Relaxed structures from a DFT study of Al on Ti's site paired with one Ti vacancy in Al2Ti (Cmmm)

They can include metastable forms and reference structures, such as a clean host or a free molecule. Learned potentials proposed many of the starting structures, and made any amorphous part.

A periodic cell (Al97Ti46), relaxed in r2SCAN:
143
Lattice="-7.8275 0 11.9742 -7.8275 0 -11.9742 7.8275 -12.0748 0" pbc="T T T"
Al -1.955 -10.004 -9.956
Al -5.865 -2.078 -9.971
Al -7.818 0.001 -9.981
Al -1.957 -12.069 -7.989
Al 1.959 -12.063 -7.975
Ti -0.002 -10.163 -7.999
Ti -1.963 -7.92 -7.953
Al -3.915 -6.044 -7.985
Ti -5.857 -4.164 -8.006
Ti -7.83 -1.896 -7.978
Al -1.961 -9.992 -5.992
Al 1.955 -9.992 -5.98
Al -3.919 -8.116 -5.99
Al -0.003 -8.113 -5.985
Al -5.884 -6.026 -5.974
Al -1.96 -6.027 -5.989
Al -7.824 -3.967 -6.005
Al -3.916 -3.958 -5.997
Al -9.786 -2.067 -6.033
Al -5.876 -2.094 -5.988
Al -7.826 0.001 -5.991
Al -3.925 -0.004 -5.975
Ti -3.915 -10.189 -3.996
Ti -0.018 -10.198 -3.992
Ti 3.902 -10.236 -3.974
Ti -5.848 -7.939 -4
Ti -1.963 -7.927 -3.999
Ti 1.912 -7.944 -3.995
Al -7.866 -6.061 -3.99
Al -3.915 -6.035 -3.989
Al -0.009 -6.024 -3.982
Ti -5.851 -4.139 -3.975
Ti -1.959 -4.146 -3.993
Al -9.776 -3.955 -4
Ti -11.723 -1.911 -3.998
Ti -7.856 -1.919 -3.992
Ti -3.914 -1.903 -3.996
Al -9.79 -0.013 -3.999
Al -5.894 -0.022 -3.982
Al -7.894 -8.1 -2.081
Al -3.922 -12.066 -1.999
Al 0.004 -12.072 -1.999
Al -5.875 -9.982 -2.003
Al -1.967 -9.992 -1.997
Al 1.979 -9.955 -2.009
Al -3.917 -8.117 -1.997
Al -0.015 -8.123 -2
Al -9.793 -6.011 -2.009
Al -5.894 -6.043 -2.005
Al -1.966 -6.038 -1.994
Al 2.004 -6.048 -2.013
Al -11.742 -3.951 -1.971
Al -7.843 -3.976 -1.984
Al -3.91 -3.963 -1.99
Al -0.001 -3.961 -1.99
Al -9.789 -2.059 -1.96
Al -5.878 -2.095 -1.998
Al -1.955 -2.092 -1.992
Al -3.936 -0.035 -1.995
Al -9.799 -8.168 -0.065
Al -5.865 -12.071 0.001
Al -1.96 -12.061 0.005
Ti -7.821 -10.178 -0.005
Ti -3.919 -10.177 0.001
Ti -0.007 -10.183 -0.006
Ti 3.929 -10.169 -0.035
Ti -5.886 -7.927 -0.024
Ti -1.963 -7.929 0.007
Ti 1.958 -7.938 -0.041
Al -7.849 -6.039 -0.009
Al -3.921 -6.041 -0.004
Al 0.004 -6.04 -0.014
Ti -1.953 -4.15 0.011
Ti -5.862 -4.142 -0.005
Ti 1.949 -4.136 0.002
Ti -11.734 -1.886 -0.003
Ti -7.843 -1.901 -0.01
Ti -3.919 -1.893 0.002
Ti 0.007 -1.893 0.005
Al -5.883 0.001 -0.011
Al -1.948 -0.004 -0.007
Ti -9.782 -4.102 0.066
Al -3.912 -12.062 2.008
Al -0.005 -12.066 2.001
Al 3.909 -12.067 1.982
Al -5.866 -9.975 2.001
Al -1.961 -9.98 2.003
Al 1.952 -9.982 1.992
Al -7.827 -8.113 2.006
Al -3.923 -8.115 2.003
Al 0.009 -8.115 1.99
Al 3.901 -8.117 2.004
Al -9.797 -6.084 1.962
Al -5.878 -6.053 1.992
Al 1.976 -6.058 1.976
Al -1.959 -6.042 1.99
Al -11.746 -3.959 1.992
Al -7.82 -3.959 2
Al -3.923 -3.958 1.99
Al 0.011 -3.958 1.991
Al -9.787 -2.075 2.015
Al -5.876 -2.079 1.996
Al -1.955 -2.082 1.988
Ti -1.957 -4.137 3.935
Al -1.956 -12.061 4.007
Al 1.954 -12.063 3.989
Ti -3.901 -10.158 4.032
Ti -0.011 -10.159 4.015
Ti 3.913 -10.169 3.975
Ti -5.84 -7.92 4.037
Ti -1.961 -7.923 3.993
Ti 1.932 -7.92 4.024
Al -7.828 -6.045 3.986
Al -3.903 -6.032 4.007
Al -0.008 -6.034 3.996
Ti -5.876 -4.161 3.983
Ti -9.789 -4.147 3.967
Ti -11.74 -1.883 4.004
Ti -7.828 -1.883 3.996
Ti -3.909 -1.896 3.989
Al 3.906 -12.071 5.979
Al -1.951 -10.002 6.009
Al 1.95 -9.984 5.993
Al -0.042 -8.09 6.046
Al -5.859 -6.022 6.006
Al -1.953 -6.001 6.014
Al -7.832 -3.955 5.974
Al -3.914 -3.97 5.976
Al -9.783 -2.09 5.981
Al -5.865 -2.088 5.978
Al -7.814 -0.002 5.991
Al -3.854 -8.091 6.109
Ti 0.006 -10.193 7.991
Al -3.881 -6.032 7.999
Ti -5.9 -4.116 7.987
Ti -7.825 -1.902 7.976
Al -9.773 -0.017 7.981
Al -5.858 -0.014 7.982
Ti -3.788 -8.096 9.824
Al -1.948 -10.114 9.943
Al -5.866 -2.079 9.979
Al -7.809 -0.017 9.976
Al -3.88 -6.081 11.915

A periodic cell (Al97Ti46), relaxed in r2SCAN:
143
Lattice="-7.8275 0 11.9742 -7.8275 0 -11.9742 7.8275 -12.0748 0" pbc="T T T"
Al -0.002 -12.069 -9.979
Al -1.962 -9.982 -9.983
Al -5.875 -2.08 -9.98
Al -1.965 -12.063 -7.989
Al 1.948 -12.069 -7.967
Ti -0.015 -10.185 -7.977
Ti -1.969 -7.929 -7.991
Al -3.933 -6.043 -7.981
Ti -5.869 -4.135 -7.983
Ti -7.841 -1.901 -7.97
Al 0.005 -12.068 -5.984
Al -1.977 -9.992 -5.99
Al 1.974 -9.96 -5.98
Al -3.938 -8.113 -5.991
Al -0.023 -8.123 -5.99
Al -5.923 -6.057 -5.988
Al -1.973 -6.037 -5.993
Al -7.838 -3.968 -5.996
Al -3.917 -3.967 -5.999
Al -9.795 -2.057 -6.022
Al -5.873 -2.08 -5.986
Al -3.91 -0.01 -5.989
Ti -3.927 -10.183 -3.994
Ti -0.026 -10.193 -3.996
Ti 3.965 -10.177 -4.018
Ti -5.863 -7.958 -3.991
Ti -1.972 -7.926 -3.991
Ti 1.886 -7.944 -3.994
Al -7.845 -5.986 -3.998
Al -3.928 -6.04 -3.999
Al -0.018 -6.023 -4.004
Ti -5.836 -4.123 -4.006
Ti -1.965 -4.146 -3.995
Al -9.813 -3.954 -3.996
Ti -11.73 -1.905 -3.985
Ti -7.855 -1.915 -3.996
Ti -3.912 -1.895 -3.996
Al -9.795 -0.01 -3.988
Al -5.88 0.001 -4.008
Al -3.918 -12.07 -1.987
Al 0.003 -12.07 -1.999
Al 3.911 -12.067 -2.016
Al -5.86 -9.996 -1.987
Al -1.965 -9.99 -1.993
Al 1.958 -9.991 -2.013
Al -7.829 -8.116 -2.012
Al -3.922 -8.115 -1.993
Al -0.007 -8.115 -2
Al -9.789 -6.004 -2.041
Al -5.883 -6.027 -2.013
Al -1.966 -6.029 -1.997
Al 1.966 -6.024 -2.022
Al -11.751 -3.967 -1.988
Al -7.825 -3.97 -1.99
Al -3.914 -3.956 -1.99
Al -0.008 -3.957 -1.984
Al -9.79 -2.069 -1.957
Al -5.873 -2.087 -2.003
Al -1.956 -2.089 -1.993
Al -5.866 -12.067 0.01
Al -1.956 -12.07 0.005
Al 1.961 -12.064 -0.018
Al 5.872 -12.071 -0.006
Ti -7.832 -10.167 -0.02
Ti -3.907 -10.164 0.027
Ti -0.005 -10.165 0.018
Ti 3.928 -10.159 -0.037
Ti -9.786 -7.918 0.023
Ti -5.885 -7.919 -0.021
Ti -1.961 -7.918 -0.025
Ti 1.981 -7.921 -0.04
Al -7.834 -6.031 -0.007
Al -3.912 -6.041 0.006
Al -0.004 -6.041 0.002
Ti -5.859 -4.165 0.014
Ti 1.947 -4.163 0.005
Ti -9.789 -4.146 0.044
Ti -1.961 -4.142 0.015
Ti -11.735 -1.898 0.003
Ti -7.831 -1.9 -0.015
Ti -3.912 -1.883 -0.018
Ti 0 -1.884 -0.004
Al -3.916 -12.066 2.011
Al 3.915 -12.067 1.981
Al -5.87 -9.982 2.008
Al -1.948 -10.002 1.976
Al 1.966 -9.984 1.98
Al -7.819 -8.115 2.003
Al -3.904 -8.112 2.018
Al 0.002 -8.117 1.991
Al 3.902 -8.114 1.987
Al -5.85 -6.051 2.015
Al -1.963 -6.068 2.023
Al 1.943 -6.051 2
Al -9.79 -6.039 2.002
Al -11.754 -3.958 1.998
Al -7.82 -3.96 1.993
Al -3.918 -3.96 1.995
Al 0.005 -3.963 1.989
Al -9.783 -2.087 1.996
Al -5.864 -2.083 1.979
Al -1.958 -2.077 1.977
Al -7.812 -0.014 1.983
Ti -1.953 -4.104 3.93
Ti -3.876 -10.166 4.021
Ti 0.026 -10.216 3.954
Ti 3.899 -10.178 3.99
Ti -5.886 -7.934 4.024
Ti 1.942 -7.944 4.004
Al -3.88 -6.076 4.046
Al -7.831 -6.034 4.001
Al -0.016 -6.044 4.002
Ti -9.788 -4.149 3.978
Ti -5.882 -4.13 3.986
Ti -11.744 -1.891 3.989
Ti -7.821 -1.9 3.98
Ti -3.906 -1.894 3.989
Al -9.766 -0.012 3.99
Al -5.86 -0.011 3.984
Al -1.851 -8.14 4.122
Al 3.892 -12.063 5.987
Al -1.886 -10.088 5.995
Al 1.905 -9.963 5.988
Al -5.839 -6.039 5.999
Al -1.957 -6.036 6.02
Al -7.836 -3.96 5.976
Al -3.918 -3.961 5.966
Al -9.783 -2.088 5.979
Al -5.869 -2.084 5.983
Al -7.797 -0.016 5.981
Ti -3.841 -8.077 6.062
Al -1.763 -8.121 7.856
Ti 0.037 -10.236 8.021
Al -3.907 -6.037 7.954
Ti -5.916 -4.107 7.978
Ti -7.823 -1.906 7.985
Al -9.761 -0.019 7.977
Al -5.859 -0.021 7.984
Al -3.878 -8.097 9.895
Al -1.937 -10.008 9.993
Al -5.868 -2.089 9.99
Al -7.808 -0.018 9.987
Al -3.907 -6.033 11.96
